Relaxed structures from a DFT study of Cu(CH3CH(CH2)CH3) adsorbed on Al-terminated θ-CuAl2(001)

They can include metastable forms and reference structures, such as a clean host or a free molecule. Learned potentials proposed many of the starting structures, and made any amorphous part.

A slab (Al64C4Cu25H9), relaxed in rev-vdW-DF2 with the first 48 atoms held:
102
Lattice="12.0884 0 0 0 12.0884 0 0 0 25" pbc="T T F"
Al 3.979 0.957 6
Al 10.023 0.957 6
Al 0.957 2.065 6
Al 7.001 2.065 6
Al 5.088 3.979 6
Al 11.132 3.979 6
Al 2.065 5.088 6
Al 8.11 5.088 6
Al 3.979 7.001 6
Al 10.023 7.001 6
Al 0.957 8.11 6
Al 7.001 8.11 6
Al 5.088 10.023 6
Al 11.132 10.023 6
Al 2.065 11.132 6
Al 8.11 11.132 6
Cu 0 0 7.218
Cu 6.044 0 7.218
Cu 3.022 3.022 7.218
Cu 9.066 3.022 7.218
Cu 0 6.044 7.218
Cu 6.044 6.044 7.218
Cu 3.022 9.066 7.218
Cu 9.066 9.066 7.218
Al 2.065 0.957 8.435
Al 8.11 0.957 8.435
Al 5.088 2.065 8.435
Al 11.132 2.065 8.435
Al 0.957 3.979 8.435
Al 7.001 3.979 8.435
Al 3.979 5.088 8.435
Al 10.023 5.088 8.435
Al 2.065 7.001 8.435
Al 8.11 7.001 8.435
Al 5.088 8.11 8.435
Al 11.132 8.11 8.435
Al 0.957 10.023 8.435
Al 7.001 10.023 8.435
Al 3.979 11.132 8.435
Al 10.023 11.132 8.435
Cu 0 0 9.653
Cu 6.044 0 9.653
Cu 3.022 3.022 9.653
Cu 9.066 3.022 9.653
Cu 0 6.044 9.653
Cu 6.044 6.044 9.653
Cu 3.022 9.066 9.653
Cu 9.066 9.066 9.653
Al 3.966 0.936 10.805
Al 10.009 0.958 10.807
Al 0.956 2.066 10.834
Al 5.107 3.943 10.803
Al 11.144 3.963 10.825
Al 2.079 5.093 10.816
Al 8.121 5.093 10.816
Al 3.976 6.992 10.821
Al 10.014 6.994 10.829
Al 0.97 8.125 10.829
Al 6.989 8.145 10.797
Al 11.159 10.017 10.816
Al 2.08 11.133 10.777
Al 8.116 11.146 10.816
Al 7.013 2.044 10.859
Al 5.069 10.032 10.88
Cu 6.008 12.055 12.027
Cu 12.081 0.002 12.118
Cu 3.035 2.989 12.134
Cu 9.053 3.005 12.149
Cu -0.001 6.049 12.133
Cu 6.05 6.021 12.111
Cu 9.103 9.087 12.126
Cu 3.077 9.076 12.173
Al 2.182 0.791 13.016
Al 9.931 11.258 13.048
Al 11.156 2.095 13.117
Al 0.931 3.941 13.108
Al 6.942 3.927 13.087
Al 3.965 5.08 13.103
Al 9.959 5.145 13.094
Al 2.119 6.951 13.103
Al 8.113 7.02 13.12
Al 5.221 8.137 13.066
Al 11.239 8.201 13.086
Al 1.021 10.065 13.149
Al 5.09 2.023 13.216
Al 7.088 10.041 13.214
Al 8.017 1.034 13.369
Al 4.035 11.024 13.497
Cu 6.057 12.062 14.426
H 4.524 9.837 15.635
C 4.523 10.943 15.581
H 3.592 1.501 15.739
H 2.426 11.388 15.885
H 5.486 11.186 16.113
C 3.38 11.526 16.436
C 3.556 0.934 16.684
H 4.499 1.13 17.223
H 2.729 1.338 17.287
H 3.09 9.69 17.586
C 3.257 10.764 17.76
H 4.178 10.871 18.356
H 2.418 11.146 18.363

A slab (Al64C4Cu25H9), relaxed in rev-vdW-DF2 with the first 48 atoms held:
102
Lattice="12.0884 0 0 0 12.0884 0 0 0 25" pbc="T T F"
Al 3.979 0.957 6
Al 10.023 0.957 6
Al 0.957 2.065 6
Al 7.001 2.065 6
Al 5.088 3.979 6
Al 11.132 3.979 6
Al 2.065 5.088 6
Al 8.11 5.088 6
Al 3.979 7.001 6
Al 10.023 7.001 6
Al 0.957 8.11 6
Al 7.001 8.11 6
Al 5.088 10.023 6
Al 11.132 10.023 6
Al 2.065 11.132 6
Al 8.11 11.132 6
Cu 0 0 7.218
Cu 6.044 0 7.218
Cu 3.022 3.022 7.218
Cu 9.066 3.022 7.218
Cu 0 6.044 7.218
Cu 6.044 6.044 7.218
Cu 3.022 9.066 7.218
Cu 9.066 9.066 7.218
Al 2.065 0.957 8.435
Al 8.11 0.957 8.435
Al 5.088 2.065 8.435
Al 11.132 2.065 8.435
Al 0.957 3.979 8.435
Al 7.001 3.979 8.435
Al 3.979 5.088 8.435
Al 10.023 5.088 8.435
Al 2.065 7.001 8.435
Al 8.11 7.001 8.435
Al 5.088 8.11 8.435
Al 11.132 8.11 8.435
Al 0.957 10.023 8.435
Al 7.001 10.023 8.435
Al 3.979 11.132 8.435
Al 10.023 11.132 8.435
Cu 0 0 9.653
Cu 6.044 0 9.653
Cu 3.022 3.022 9.653
Cu 9.066 3.022 9.653
Cu 0 6.044 9.653
Cu 6.044 6.044 9.653
Cu 3.022 9.066 9.653
Cu 9.066 9.066 9.653
Al 3.966 0.949 10.82
Al 10.017 0.943 10.809
Al 0.935 2.07 10.817
Al 6.984 2.075 10.809
Al 5.105 3.975 10.818
Al 11.146 3.973 10.812
Al 2.076 5.096 10.821
Al 8.114 5.102 10.811
Al 3.971 6.986 10.817
Al 10.019 6.98 10.818
Al 0.943 8.117 10.816
Al 6.992 8.123 10.818
Al 5.103 10.017 10.816
Al 11.141 10.01 10.817
Al 2.073 11.146 10.816
Al 8.115 11.152 10.811
Cu 9.066 3.024 12.023
Cu 6.049 0.02 12.135
Cu 12.069 0.004 12.136
Cu 3.019 3.022 12.126
Cu 6.059 6.043 12.136
Cu 12.084 6.027 12.136
Cu 3.024 9.067 12.126
Cu 9.067 9.063 12.122
Al 2.076 0.931 13.113
Al 5.143 2.143 13.077
Al 0.891 3.897 13.075
Al 3.965 5.11 13.113
Al 8.184 6.944 13.075
Al 2.103 6.958 13.094
Al 11.157 8.124 13.11
Al 5.138 8.156 13.09
Al 0.915 9.988 13.096
Al 6.987 10.021 13.116
Al 3.944 11.176 13.096
Al 9.941 11.186 13.065
Al 8.096 0.996 13.2
Al 11.084 2.04 13.222
Al 7.036 3.998 13.209
Al 10.038 5.05 13.21
Cu 9.06 3.018 14.439
H 10.104 0.508 15.938
H 7.534 0.735 15.904
C 9.051 3.119 16.405
H 9.995 3.627 16.668
H 8.227 3.812 16.651
C 7.578 1.111 16.944
C 10.087 0.867 16.983
H 6.725 1.792 17.085
H 11.048 1.368 17.179
C 8.909 1.819 17.197
H 7.447 0.246 17.614
H 10.018 12.075 17.64
H 8.918 2.105 18.271

A slab (Al64C4Cu25H9), relaxed in rev-vdW-DF2 with the first 48 atoms held:
102
Lattice="12.0884 0 0 0 12.0884 0 0 0 25" pbc="T T F"
Al 3.979 0.957 6
Al 10.023 0.957 6
Al 0.957 2.065 6
Al 7.001 2.065 6
Al 5.088 3.979 6
Al 11.132 3.979 6
Al 2.065 5.088 6
Al 8.11 5.088 6
Al 3.979 7.001 6
Al 10.023 7.001 6
Al 0.957 8.11 6
Al 7.001 8.11 6
Al 5.088 10.023 6
Al 11.132 10.023 6
Al 2.065 11.132 6
Al 8.11 11.132 6
Cu 0 0 7.218
Cu 6.044 0 7.218
Cu 3.022 3.022 7.218
Cu 9.066 3.022 7.218
Cu 0 6.044 7.218
Cu 6.044 6.044 7.218
Cu 3.022 9.066 7.218
Cu 9.066 9.066 7.218
Al 2.065 0.957 8.435
Al 8.11 0.957 8.435
Al 5.088 2.065 8.435
Al 11.132 2.065 8.435
Al 0.957 3.979 8.435
Al 7.001 3.979 8.435
Al 3.979 5.088 8.435
Al 10.023 5.088 8.435
Al 2.065 7.001 8.435
Al 8.11 7.001 8.435
Al 5.088 8.11 8.435
Al 11.132 8.11 8.435
Al 0.957 10.023 8.435
Al 7.001 10.023 8.435
Al 3.979 11.132 8.435
Al 10.023 11.132 8.435
Cu 0 0 9.653
Cu 6.044 0 9.653
Cu 3.022 3.022 9.653
Cu 9.066 3.022 9.653
Cu 0 6.044 9.653
Cu 6.044 6.044 9.653
Cu 3.022 9.066 9.653
Cu 9.066 9.066 9.653
Al 9.989 0.942 10.797
Al 0.95 2.074 10.819
Al 6.986 2.076 10.816
Al 5.085 3.968 10.809
Al 11.14 3.968 10.826
Al 2.086 5.1 10.824
Al 8.119 5.118 10.809
Al 3.983 7.005 10.843
Al 10.012 7.014 10.826
Al 0.954 8.123 10.817
Al 6.995 8.133 10.772
Al 5.101 10.016 10.802
Al 11.141 10.02 10.821
Al 2.102 11.148 10.806
Al 4 0.965 10.858
Al 8.101 11.111 10.881
Cu 6.083 12.049 12.03
Cu 0.025 0.005 12.113
Cu 3.033 3.005 12.146
Cu 9.047 3.06 12.122
Cu 0 6.042 12.131
Cu 6.04 6.054 12.117
Cu 3.056 9.076 12.138
Cu 9.06 9.119 12.168
Al 5.272 8.261 13.022
Al 2.136 0.877 13.08
Al 11.109 2.066 13.122
Al 0.895 3.912 13.092
Al 6.894 3.915 13.05
Al 3.959 5.102 13.123
Al 9.946 5.183 13.088
Al 2.11 6.964 13.105
Al 8.088 7.049 13.118
Al 11.181 8.156 13.104
Al 0.961 10.005 13.103
Al 10 11.255 13.073
Al 8.107 1.043 13.204
Al 5.02 2.016 13.344
Al 4.043 11.107 13.251
Al 7.152 10.097 13.541
Cu 6.064 0.074 14.414
C 7.136 10.593 15.6
H 7.52 7.856 15.748
H 8.22 10.563 15.821
H 5.45 9.266 15.904
H 6.893 11.627 16.003
C 6.361 9.572 16.458
C 7.202 8.318 16.699
H 6.639 7.56 17.264
H 8.114 8.565 17.267
H 5.263 11.06 17.62
C 5.904 10.181 17.788
H 5.332 9.453 18.384
H 6.773 10.503 18.387

A slab (Al64C4Cu25H9), relaxed in rev-vdW-DF2 with the first 48 atoms held:
102
Lattice="12.0884 0 0 0 12.0884 0 0 0 25" pbc="T T F"
Al 3.979 0.957 6
Al 10.023 0.957 6
Al 0.957 2.065 6
Al 7.001 2.065 6
Al 5.088 3.979 6
Al 11.132 3.979 6
Al 2.065 5.088 6
Al 8.11 5.088 6
Al 3.979 7.001 6
Al 10.023 7.001 6
Al 0.957 8.11 6
Al 7.001 8.11 6
Al 5.088 10.023 6
Al 11.132 10.023 6
Al 2.065 11.132 6
Al 8.11 11.132 6
Cu 0 0 7.218
Cu 6.044 0 7.218
Cu 3.022 3.022 7.218
Cu 9.066 3.022 7.218
Cu 0 6.044 7.218
Cu 6.044 6.044 7.218
Cu 3.022 9.066 7.218
Cu 9.066 9.066 7.218
Al 2.065 0.957 8.435
Al 8.11 0.957 8.435
Al 5.088 2.065 8.435
Al 11.132 2.065 8.435
Al 0.957 3.979 8.435
Al 7.001 3.979 8.435
Al 3.979 5.088 8.435
Al 10.023 5.088 8.435
Al 2.065 7.001 8.435
Al 8.11 7.001 8.435
Al 5.088 8.11 8.435
Al 11.132 8.11 8.435
Al 0.957 10.023 8.435
Al 7.001 10.023 8.435
Al 3.979 11.132 8.435
Al 10.023 11.132 8.435
Cu 0 0 9.653
Cu 6.044 0 9.653
Cu 3.022 3.022 9.653
Cu 9.066 3.022 9.653
Cu 0 6.044 9.653
Cu 6.044 6.044 9.653
Cu 3.022 9.066 9.653
Cu 9.066 9.066 9.653
Al 3.961 0.954 10.818
Al 10.009 0.951 10.811
Al 0.952 2.08 10.811
Al 6.99 2.074 10.821
Al 5.095 3.964 10.817
Al 11.136 3.958 10.818
Al 2.074 5.101 10.819
Al 8.123 5.095 10.816
Al 3.963 6.995 10.816
Al 10.013 6.988 10.817
Al 0.951 8.129 10.81
Al 6.994 8.124 10.816
Al 5.101 10.015 10.82
Al 11.138 10.009 10.809
Al 2.082 11.141 10.809
Al 8.131 11.136 10.818
Cu 0.001 0.002 12.023
Cu 6.048 0 12.126
Cu 3.007 3.021 12.136
Cu 9.071 3.005 12.136
Cu 0 6.041 12.122
Cu 6.043 6.045 12.126
Cu 3.017 9.087 12.134
Cu 9.085 9.071 12.136
Al 8.176 0.875 13.075
Al 5.1 2.087 13.114
Al 0.882 3.921 13.075
Al 6.962 3.935 13.094
Al 3.928 5.134 13.09
Al 9.997 5.102 13.11
Al 2.079 7 13.116
Al 8.151 6.966 13.096
Al 5.121 8.153 13.096
Al 11.213 8.163 13.065
Al 6.989 9.997 13.112
Al 3.925 11.209 13.077
Al 2.032 0.975 13.208
Al 11.115 2.026 13.211
Al 0.969 10.061 13.198
Al 10.071 11.106 13.223
Cu 0.01 12.084 14.439
H 1.638 9.859 15.872
H 11.167 9.536 15.954
C 0.04 0.096 16.404
H 0.837 0.822 16.641
H 11.167 0.563 16.68
C 1.599 10.233 16.913
C 11.191 9.894 16.998
H 2.428 10.947 17.037
H 10.215 10.357 17.215
C 0.246 10.89 17.192
H 1.776 9.375 17.58
H 11.306 9.015 17.652
H 0.248 11.174 18.267

A slab (Al64C4Cu25H9), relaxed in rev-vdW-DF2 with the first 48 atoms held:
102
Lattice="12.0884 0 0 0 12.0884 0 0 0 25" pbc="T T F"
Al 3.979 0.957 6
Al 10.023 0.957 6
Al 0.957 2.065 6
Al 7.001 2.065 6
Al 5.088 3.979 6
Al 11.132 3.979 6
Al 2.065 5.088 6
Al 8.11 5.088 6
Al 3.979 7.001 6
Al 10.023 7.001 6
Al 0.957 8.11 6
Al 7.001 8.11 6
Al 5.088 10.023 6
Al 11.132 10.023 6
Al 2.065 11.132 6
Al 8.11 11.132 6
Cu 0 0 7.218
Cu 6.044 0 7.218
Cu 3.022 3.022 7.218
Cu 9.066 3.022 7.218
Cu 0 6.044 7.218
Cu 6.044 6.044 7.218
Cu 3.022 9.066 7.218
Cu 9.066 9.066 7.218
Al 2.065 0.957 8.435
Al 8.11 0.957 8.435
Al 5.088 2.065 8.435
Al 11.132 2.065 8.435
Al 0.957 3.979 8.435
Al 7.001 3.979 8.435
Al 3.979 5.088 8.435
Al 10.023 5.088 8.435
Al 2.065 7.001 8.435
Al 8.11 7.001 8.435
Al 5.088 8.11 8.435
Al 11.132 8.11 8.435
Al 0.957 10.023 8.435
Al 7.001 10.023 8.435
Al 3.979 11.132 8.435
Al 10.023 11.132 8.435
Cu 0 0 9.653
Cu 6.044 0 9.653
Cu 3.022 3.022 9.653
Cu 9.066 3.022 9.653
Cu 0 6.044 9.653
Cu 6.044 6.044 9.653
Cu 3.022 9.066 9.653
Cu 9.066 9.066 9.653
Al 3.979 0.942 10.805
Al 10.015 0.946 10.831
Al 0.951 2.1 10.809
Al 6.984 2.073 10.824
Al 5.087 3.978 10.841
Al 11.147 3.995 10.827
Al 2.066 5.106 10.771
Al 8.109 5.098 10.815
Al 3.961 6.989 10.798
Al 10.008 6.997 10.819
Al 6.961 8.124 10.803
Al 11.164 10.016 10.792
Al 2.076 11.136 10.824
Al 8.115 11.139 10.823
Al 0.962 8.094 10.87
Al 5.061 10.028 10.857
Cu 2.975 9.014 12.034
Cu 0.017 0.051 12.122
Cu 3.033 3.026 12.114
Cu 9.071 3.013 12.132
Cu 6 6.048 12.137
Cu 9.037 9.07 12.116
Cu 6.029 12.063 12.149
Cu 12.085 6.104 12.17
Al 2.174 0.895 13.049
Al 3.786 5.235 13.025
Al 11.172 8.262 13.043
Al 8.173 0.879 13.093
Al 5.115 2.078 13.118
Al 11.238 2.196 13.079
Al 6.963 3.942 13.108
Al 9.951 5.139 13.09
Al 8.088 6.987 13.108
Al 6.915 9.927 13.081
Al 10.055 11.126 13.13
Al 1.02 4.064 13.154
Al 5.001 8.068 13.248
Al 0.974 10.151 13.239
Al 4.032 11.072 13.342
Al 1.885 7.063 13.563
Cu 2.972 9.139 14.421
H 11.899 5.762 15.564
C 1.937 7.525 15.622
H 11.995 8.273 15.72
H 2.474 6.622 15.969
H 2.613 8.335 16.051
C 0.582 7.656 16.348
C 12.021 6.282 16.529
H 11.026 6.372 16.991
H 0.553 5.643 17.178
H 1.144 9.381 17.563
C 0.725 8.371 17.695
H 11.839 8.471 18.198
H 1.396 7.808 18.363
